Relaxed surfaces of As2Se3 (C2/m)

Miller indices refer to the conventional cell with roughly a = 13.9 Å, b = 3.7 Å, c = 9.6 Å, beta = 94.5°. A slab's termination, or an adsorbate's site, needn't be the most stable one. Unless it was free, the lattice is the bulk crystal's, which may come from another functional.

A (100) slab (8 As and 12 Se atoms), relaxed in r2SCAN:
20
Lattice="3.7372 0 0 0 9.6991 0 0 0 26.9402" pbc="T T F"
Se 0 5.949 6.961
As 1.869 4.712 8.087
Se 1.869 9.177 8.343
As 0 7.611 9.342
Se 0 2.439 9.657
Se 1.869 5.793 10.234
As 1.869 0.641 10.564
Se 0 8.768 11.566
As 0 3.56 11.789
Se 1.869 2.32 12.928
Se 1.869 6.416 14.012
As 0 5.176 15.151
Se 0 9.667 15.374
As 1.869 8.095 16.376
Se 1.869 2.943 16.706
Se 0 6.297 17.283
As 0 1.125 17.598
Se 1.869 9.258 18.598
As 1.869 4.024 18.854
Se 0 2.787 19.979

A (401) slab (16 As and 24 Se atoms), relaxed in r2SCAN:
40
Lattice="3.7372 0 0 -1.8686 21.0937 0 0 0 27.2496" pbc="T T F"
Se 0 1.064 6.938
Se 1.869 4.599 7.171
Se 0 7.853 7.486
As 1.869 0.285 8.413
As 0 3.448 8.642
As 1.869 6.419 8.864
As 0 9.511 9.18
Se 1.869 2.022 10.078
Se 1.869 12.998 10.197
Se 0 5.259 10.355
Se 0 16.529 10.411
Se 1.869 8.736 10.649
Se 1.869 19.754 10.661
As 0 12.213 11.679
As 1.869 15.383 11.877
As 0 18.367 12.112
As 0 0.432 12.294
Se 0 13.965 13.325
Se 1.869 3.87 13.465
Se 1.869 17.214 13.583
Se 0 7.397 13.667
Se 0 20.741 13.785
Se 1.869 10.645 13.924
As 0 3.085 14.955
As 1.869 6.243 15.138
As 0 9.228 15.373
As 1.869 12.397 15.57
Se 0 4.857 16.588
Se 0 15.875 16.6
Se 1.869 8.082 16.839
Se 1.869 19.351 16.894
Se 0 11.613 17.053
Se 1.869 1.495 17.172
As 1.869 15.1 18.07
As 0 18.192 18.386
As 0 0.069 18.607
As 1.869 3.232 18.836
Se 1.869 16.758 19.764
Se 0 20.012 20.078
Se 0 2.453 20.311

A (201) slab (12 As and 18 Se atoms), relaxed in r2SCAN:
30
Lattice="3.7372 0 0 -1.8686 12.3849 0 0 0 29.0223" pbc="T T F"
Se 1.867 0.273 6.988
Se 1.868 9.432 7.525
As 1.867 2.314 8.198
Se 0.001 5.939 8.231
As 1.868 11.629 8.687
As 0 8.7 9.246
Se -0.003 1.943 9.817
As 1.869 5.577 9.864
Se -0.001 10.894 10.427
Se 1.868 7.698 11.002
Se 0 4.656 12.468
Se 1.869 1.458 13.071
As -0.001 6.784 13.599
Se 1.87 10.391 13.784
As 1.868 3.679 14.229
As 0 0.733 14.794
Se 1.867 6.406 15.238
As 0.001 10.013 15.423
Se 0 2.955 15.951
Se 0 12.141 16.555
Se 1.869 9.099 18.02
Se 0.001 5.903 18.595
Se 1.871 2.469 19.205
As 1.868 11.22 19.159
As 0 8.097 19.777
As 1.87 5.168 20.336
As 0.002 2.098 20.825
Se -0.001 10.858 20.791
Se 1.869 7.365 21.497
Se 0.001 4.139 22.035

A (40-1) slab (16 As and 24 Se atoms), relaxed in r2SCAN:
40
Lattice="3.7372 0 0 1.8686 20.1885 0 0 0 31.7879" pbc="T T F"
Se 3.737 10.419 6.899
As 1.869 8.884 7.517
Se 1.869 12.863 9.376
As 3.737 11.023 9.768
Se 1.869 9.024 9.876
Se 3.737 19.377 10.335
As 1.869 17.828 10.965
Se 3.737 15.147 11.65
As 1.869 13.152 11.853
Se 3.737 11.315 12.236
Se 3.737 1.744 12.761
As 3.737 20.113 13.151
Se 1.869 18.099 13.353
Se 1.869 8.303 13.735
As 3.737 15.452 14.043
As 3.737 6.752 14.37
Se 1.869 13.899 14.681
Se 1.869 4.06 15.029
As 3.737 2.058 15.246
Se 1.869 0.234 15.636
Se 3.737 10.867 16.152
As 1.869 9.042 16.542
Se 3.737 7.041 16.758
Se 1.869 17.39 17.107
As 1.869 4.349 17.418
As 3.737 15.837 17.745
Se 3.737 2.798 18.053
Se 1.869 13.19 18.435
As 3.737 11.176 18.637
Se 1.869 9.356 19.027
Se 3.737 19.974 19.552
As 1.869 18.137 19.935
Se 3.737 16.142 20.138
As 1.869 13.461 20.823
Se 3.737 11.912 21.453
Se 3.737 2.077 21.912
As 1.869 0.078 22.02
Se 1.869 18.426 22.412
As 3.737 2.217 24.271
Se 1.869 0.682 24.889
